Relaxed structures: P42/mnm MnF2(110) on Ibam Ba2ZnAs2(010)

2 cells of MnF2(110) on 1 of Ba2ZnAs2(010), with [001] along [001]; the film is strained by +0.6% and −0.5% in the plane and +0.0% along its normal. The learned potential PET-MAD placed the film on the substrate, for up to three pairs of terminations. DFT then relaxed up to 6 Å on each side of the interface, with the rest of the substrate held and the rest of the film rigid, and the same atoms of each slab alone.

The interface (16 As, 16 Ba, 48 F, 24 Mn and 8 Zn atoms), relaxed in r2SCAN+rVV10:
112
Lattice="6.543 0 0 0 6.8807 0 0 0 60.48" pbc="T T F"
Ba 3.272 1.462 7.516
Ba 6.541 5.43 7.514
As 0 2.061 7.965
As 3.267 4.833 7.965
Zn 1.639 3.448 9.411
Zn 4.907 3.45 9.412
As 3.272 2.05 10.796
As 0 4.838 10.798
Ba 0 1.338 11.253
Ba 3.27 5.554 11.255
Ba 3.272 2.097 14.2
Ba 0 4.784 14.2
As 0 1.385 14.623
As 3.272 5.495 14.623
Zn 1.636 0 16.068
Zn 4.907 0 16.068
As 3.272 1.385 17.514
As 0 5.495 17.514
Ba 0 2.097 17.937
Ba 3.272 4.784 17.937
Ba 3.272 1.343 20.918
Ba 0 5.537 20.918
As 0 2.055 21.341
As 3.272 4.826 21.341
Zn 1.636 3.44 22.787
Zn 4.907 3.44 22.787
As 3.272 2.055 24.232
As 0 4.826 24.232
Ba 0 1.343 24.655
Ba 3.272 5.537 24.655
Ba 3.286 2.046 27.654
Ba 0.015 4.834 27.654
As 0.017 1.409 28.06
As 3.289 5.469 28.061
Zn 4.928 0.004 29.557
Zn 1.657 6.875 29.557
As 3.289 1.233 31.06
As 0.017 5.647 31.063
Ba 0.035 2.178 31.288
Ba 3.307 4.7 31.288
F 1.708 3.436 33.109
F 4.98 3.44 33.109
F 0.086 1.381 34.026
F 3.358 5.493 34.025
Mn 1.744 0.023 34.077
Mn 5.018 6.848 34.077
Mn 3.352 3.304 34.417
Mn 0.081 3.568 34.419
F 3.399 1.25 34.502
F 0.127 5.622 34.485
F 1.722 3.413 35.701
F 4.992 3.45 35.701
F 1.742 0.017 36.253
F 5.01 6.862 36.253
Mn 3.377 0 37.63
Mn 0.105 6.866 37.628
F 0.095 2.07 37.69
F 3.375 2.079 37.707
Mn 1.736 3.428 37.75
Mn 5.007 3.438 37.749
F 0.104 4.787 37.71
F 3.367 4.796 37.694
F 1.742 6.872 39.04
F 5.014 6.872 39.04
F 1.742 3.432 39.777
F 5.014 3.432 39.777
F 0.107 1.34 41.117
F 3.378 1.34 41.117
Mn 0.107 3.432 41.117
Mn 3.378 3.432 41.117
F 0.107 5.523 41.117
F 3.378 5.523 41.117
Mn 1.742 6.872 41.117
Mn 5.014 6.872 41.117
F 1.742 3.432 42.458
F 5.014 3.432 42.458
F 1.742 6.872 43.195
F 5.014 6.872 43.195
F 0.107 2.083 44.535
F 3.378 2.083 44.535
Mn 1.742 3.432 44.535
Mn 5.014 3.432 44.535
F 0.107 4.781 44.535
F 3.378 4.781 44.535
Mn 0.107 6.872 44.535
Mn 3.378 6.872 44.535
F 1.742 6.872 45.876
F 5.014 6.872 45.876
F 1.742 3.432 46.613
F 5.014 3.432 46.613
F 0.107 1.34 47.953
F 3.378 1.34 47.953
Mn 0.107 3.432 47.953
Mn 3.378 3.432 47.953
F 0.107 5.523 47.953
F 3.378 5.523 47.953
Mn 1.742 6.872 47.953
Mn 5.014 6.872 47.953
F 1.742 3.432 49.294
F 5.014 3.432 49.294
F 1.742 6.872 50.031
F 5.014 6.872 50.031
F 0.107 2.083 51.371
F 3.378 2.083 51.371
Mn 1.742 3.432 51.371
Mn 5.014 3.432 51.371
F 0.107 4.781 51.371
F 3.378 4.781 51.371
Mn 0.107 6.872 51.371
Mn 3.378 6.872 51.371
F 1.742 6.872 52.711
F 5.014 6.872 52.711

The strained slab of P42/mnm MnF2(110) alone (48 F and 24 Mn atoms), relaxed in r2SCAN+rVV10:
72
Lattice="6.543 0 0 0 6.8807 0 0 0 33.6" pbc="T T F"
F 1.77 3.43 6.955
F 5.041 3.43 6.955
Mn 0.134 3.43 8.124
Mn 3.405 3.43 8.124
F 0.133 1.266 8.17
F 3.405 1.266 8.17
F 0.133 5.594 8.169
F 3.405 5.594 8.169
Mn 1.769 6.871 8.313
Mn 5.04 6.871 8.313
F 1.77 3.428 9.588
F 5.041 3.428 9.588
F 1.77 6.868 10.34
F 5.041 6.868 10.34
Mn 1.769 3.426 11.643
Mn 5.04 3.426 11.643
F 0.133 2.063 11.682
F 3.404 2.063 11.682
F 0.133 4.789 11.681
F 3.404 4.789 11.681
Mn 0.134 6.866 11.705
Mn 3.405 6.866 11.705
F 1.77 6.869 13.013
F 5.041 6.869 13.013
F 1.77 3.428 13.751
F 5.041 3.428 13.751
F 0.134 1.337 15.091
F 3.405 1.337 15.091
Mn 0.134 3.428 15.091
Mn 3.405 3.428 15.091
F 0.134 5.52 15.091
F 3.405 5.52 15.091
Mn 1.77 6.869 15.091
Mn 5.041 6.869 15.091
F 1.77 3.428 16.431
F 5.041 3.428 16.431
F 1.77 6.869 17.169
F 5.041 6.869 17.169
F 0.134 2.079 18.509
F 3.405 2.079 18.509
Mn 1.77 3.428 18.509
Mn 5.041 3.428 18.509
F 0.134 4.777 18.509
F 3.405 4.777 18.509
Mn 0.134 6.869 18.509
Mn 3.405 6.869 18.509
F 1.77 6.869 19.849
F 5.041 6.869 19.849
F 1.77 3.428 20.587
F 5.041 3.428 20.587
F 0.134 1.337 21.927
F 3.405 1.337 21.927
Mn 0.134 3.428 21.927
Mn 3.405 3.428 21.927
F 0.134 5.52 21.927
F 3.405 5.52 21.927
Mn 1.77 6.869 21.927
Mn 5.041 6.869 21.927
F 1.77 3.428 23.267
F 5.041 3.428 23.267
F 1.77 6.869 24.004
F 5.041 6.869 24.004
F 0.134 2.079 25.345
F 3.405 2.079 25.345
Mn 1.77 3.428 25.345
Mn 5.041 3.428 25.345
F 0.134 4.777 25.345
F 3.405 4.777 25.345
Mn 0.134 6.869 25.345
Mn 3.405 6.869 25.345
F 1.77 6.869 26.685
F 5.041 6.869 26.685
